Relaxed surfaces of Ni4Pb4Bi8Tl (P21)

Miller indices refer to the conventional cell with roughly a = 10.3 Å, b = 12.2 Å, c = 8.0 Å, beta = 90.0°. A slab's termination, or an adsorbate's site, needn't be the most stable one. Unless it was free, the lattice is the bulk crystal's, which may come from another functional.

A (010) slab (16 Bi, 8 Ni, 8 Pb and 2 Tl atoms), relaxed in r2SCAN with the first 12 atoms held:
34
Lattice="8.0748 0 0 -0.051 10.2926 0 0 0 24.8474" pbc="T T F"
Bi 7.06 5.61 10.242
Bi 2.95 5.645 10.264
Pb 6.879 0.445 11.078
Pb 3.23 0.461 11.065
Bi 0.976 8.206 11.521
Bi 5.008 8.072 11.57
Bi 4.983 3.117 13.277
Bi 1.057 3.152 13.283
Pb 7.045 5.664 13.617
Pb 3.025 5.79 13.89
Bi 3.014 0.596 14.558
Bi 7.059 0.599 14.607
Bi 3.041 7.299 7.235
Bi 6.97 7.29 7.226
Pb 0.981 4.775 7.603
Pb 4.998 4.666 7.828
Bi 0.967 9.669 8.537
Bi 5.015 9.699 8.488
Ni 0.967 7.018 9.044
Ni 5.009 7.018 9.096
Ni 2.989 8.369 9.764
Ni 7.029 8.355 9.767
Tl 1.001 2.607 9.927
Ni 7.061 3.324 15.03
Ni 3.018 3.338 15.083
Ni 5.039 1.985 15.744
Ni 1 1.994 15.752
Bi 0.966 4.663 16.336
Bi 5.079 4.663 16.294
Tl 7.046 7.526 16.323
Pb 1.104 9.983 17.092
Pb 4.843 9.964 17.064
Bi 7.055 2.197 17.558
Bi 3.021 2.301 17.603

A (110) slab (32 Bi, 16 Ni, 16 Pb and 4 Tl atoms), relaxed in r2SCAN with the first 32 atoms held:
68
Lattice="8.0748 0 0 -0.051 15.8809 0 0 0 30.1747" pbc="T T F"
Ni 2.988 0.616 11.491
Ni 7.027 0.599 11.482
Bi 5.01 2.421 11.724
Bi 0.965 2.381 11.753
Bi 6.997 6.472 11.798
Bi 2.964 6.521 11.932
Pb 6.994 11.8 11.962
Pb 2.974 11.673 12.235
Bi 4.957 14.919 12.469
Bi 0.925 15.043 12.539
Bi 0.912 9.128 12.946
Bi 5.023 9.089 12.933
Pb 6.828 1.14 14.18
Pb 3.179 1.161 14.184
Tl 0.955 3.374 15.106
Pb 0.928 6.523 15.092
Tl 6.967 11.282 15.068
Pb 4.948 6.233 15.173
Bi 6.957 14.433 16.584
Bi 2.912 14.468 16.55
Bi 2.99 8.433 16.811
Bi 6.915 8.405 16.789
Pb 1.094 11.839 17.421
Pb 4.742 11.839 17.4
Bi 4.932 1.197 17.64
Bi 2.899 5.131 17.612
Bi 7.009 5.124 17.572
Bi 1.006 1.215 17.67
Ni 4.952 6.901 17.849
Ni 0.919 6.963 17.819
Ni 0.895 14.416 18.387
Ni 4.933 14.41 18.369
Tl 7.01 4.603 7.099
Pb 0.921 15.586 7.384
Pb 4.955 15.588 7.393
Bi 2.956 7.894 8.726
Bi 7.008 7.802 8.759
Bi 7.022 1.765 8.948
Bi 2.993 1.78 8.978
Pb 1.071 5.243 9.555
Pb 4.858 5.235 9.555
Bi 6.999 14.347 9.673
Bi 2.914 14.367 9.712
Bi 1.021 10.41 9.777
Bi 4.913 10.402 9.789
Ni 0.964 0.297 10.023
Ni 5.015 0.266 10.029
Ni 0.951 7.76 10.57
Ni 4.977 7.753 10.554
Ni 7.007 9.188 11.108
Ni 2.962 9.14 11.175
Ni 6.958 15.844 18.896
Ni 2.914 15.794 18.974
Ni 2.931 7.307 19.294
Ni 6.982 7.291 19.29
Bi 0.917 9.094 19.562
Bi 4.961 9.095 19.629
Bi 6.952 13.188 19.7
Bi 2.907 13.197 19.799
Pb 2.98 2.414 20.048
Pb 6.989 2.446 19.984
Bi 4.955 5.825 20.348
Bi 0.922 5.82 20.382
Bi 0.861 15.696 20.785
Bi 4.975 15.738 20.758
Pb 2.896 7.944 21.927
Pb 7.015 7.923 21.933
Tl 0.754 11.196 22.04

A (120) slab (32 Bi, 16 Ni, 16 Pb and 4 Tl atoms), relaxed in r2SCAN with the first 30 atoms held:
68
Lattice="8.0748 0 0 -0.1021 23.8749 0 0 0 27.22" pbc="T T F"
Bi 2.912 18.755 11.213
Bi 6.957 18.733 11.257
Bi 0.955 21.605 11.408
Bi 4.881 21.578 11.386
Bi 5.008 2.84 12.424
Bi 0.976 2.98 12.45
Pb 0.928 10.771 12.444
Pb 4.948 10.524 12.616
Pb 1.094 16.558 12.899
Pb 4.742 16.55 12.879
Ni 0.895 19.309 12.965
Ni 4.933 19.297 12.95
Ni 6.952 20.84 13.007
Pb 6.943 23.602 12.969
Ni 2.919 20.821 13.073
Pb 3.179 5.408 13.347
Pb 6.828 5.387 13.35
Pb 2.923 23.572 13.268
Bi 2.99 13.139 13.441
Bi 6.915 13.107 13.429
Tl 0.955 7.801 13.492
Bi 6.946 18.516 14.564
Bi 2.913 18.606 14.674
Bi 0.861 21.402 14.775
Bi 4.972 21.361 14.776
Ni 4.952 12.034 14.924
Ni 0.919 12.082 14.875
Bi 7.009 10.264 15.246
Bi 2.899 10.284 15.282
Bi 0.914 14.637 15.864
Pb 1.009 1.894 7.406
Pb 4.969 1.914 7.411
Bi 2.987 4.388 8.276
Bi 7.029 4.368 8.268
Ni 0.975 3.238 9.729
Ni 5.004 3.233 9.736
Bi 7.045 1.438 9.945
Bi 2.969 1.429 10.004
Bi 0.966 5.769 10.63
Bi 5.017 5.819 10.602
Tl 6.976 15.176 10.79
Ni 2.993 4.017 11.02
Ni 7.026 4.005 11.012
Bi 4.957 14.679 15.903
Ni 2.934 12.874 16.166
Ni 6.975 12.865 16.165
Tl 6.91 23.744 16.307
Bi 2.95 3.734 16.442
Bi 6.997 3.674 16.479
Bi 4.974 6.661 16.642
Bi 0.942 6.683 16.678
Tl 0.028 17.264 17.628
Bi 0.931 11.825 17.675
Bi 4.941 11.811 17.652
Pb 1.084 1.676 18.137
Pb 4.83 1.676 18.113
Ni 4.975 4.349 18.148
Ni 0.938 4.351 18.16
Ni 6.996 5.841 18.225
Ni 2.957 5.85 18.255
Pb 2.962 8.545 18.511
Pb 6.988 8.552 18.492
Pb 6.958 14.224 18.524
Pb 2.905 14.313 18.466
Bi 6.992 3.624 19.835
Bi 2.957 3.676 19.899
Bi 0.914 6.331 20.043
Bi 5.002 6.349 20.008

A (100) slab (32 Bi, 16 Ni, 16 Pb and 4 Tl atoms), relaxed in r2SCAN:
68
Lattice="8.0748 0 0 0 12.094 0 0 0 36.3332" pbc="T T F"
Pb 0.904 7.717 7.489
Pb 5.019 7.718 7.501
Bi 2.942 5.335 8.509
Bi 7.021 5.276 8.509
Ni 0.932 6.531 9.904
Ni 4.994 6.51 9.9
Bi 2.966 8.313 10.012
Bi 6.997 8.333 10.024
Tl 7.036 11.876 10.202
Bi 4.991 3.989 10.903
Bi 0.934 4.015 10.97
Ni 2.958 5.814 11.222
Ni 7.004 5.822 11.234
Pb 1.014 10.51 12.48
Pb 4.921 10.53 12.471
Bi 0.95 6.998 12.577
Bi 4.972 7.012 12.6
Bi 2.96 0.94 13.523
Bi 7.006 0.91 13.509
Pb 3.131 4.417 13.567
Pb 6.824 4.423 13.56
Ni 0.938 11.829 14.897
Ni 4.989 11.839 14.879
Bi 2.963 10.016 15.107
Bi 6.996 10.029 15.056
Tl 0.935 5.524 15.721
Bi 1.007 2.22 16.128
Bi 4.924 2.233 16.08
Ni 2.969 0.4 16.238
Ni 7.001 0.453 16.248
Pb 4.94 7.651 17.595
Bi 0.933 11.308 17.613
Bi 5.002 11.281 17.579
Pb 0.954 7.924 17.723
Pb 6.967 1.877 18.61
Pb 2.982 1.604 18.738
Bi 6.989 5.261 18.72
Bi 2.92 5.234 18.755
Ni 4.953 6.447 20.095
Ni 0.921 6.5 20.085
Bi 6.915 8.267 20.205
Bi 2.998 8.28 20.253
Tl 6.987 11.571 20.612
Bi 4.958 3.969 21.226
Bi 0.925 3.982 21.277
Ni 6.984 5.782 21.436
Ni 2.933 5.792 21.454
Bi 0.915 6.957 22.825
Bi 4.962 6.987 22.81
Pb 1.097 10.47 22.773
Pb 4.791 10.464 22.766
Bi 2.95 0.965 23.733
Bi 6.972 0.951 23.756
Pb 3.001 4.483 23.862
Pb 6.907 4.463 23.853
Ni 0.918 11.869 25.099
Ni 4.964 11.861 25.111
Bi 2.931 10.036 25.43
Bi 6.988 10.062 25.363
Tl 0.886 5.829 26.131
Bi 0.925 2.286 26.309
Bi 4.955 2.266 26.321
Ni 2.928 0.463 26.433
Ni 6.989 0.484 26.429
Bi 0.9 11.323 27.825
Bi 4.979 11.382 27.825
Pb 2.903 1.671 28.833
Pb 7.018 1.67 28.844
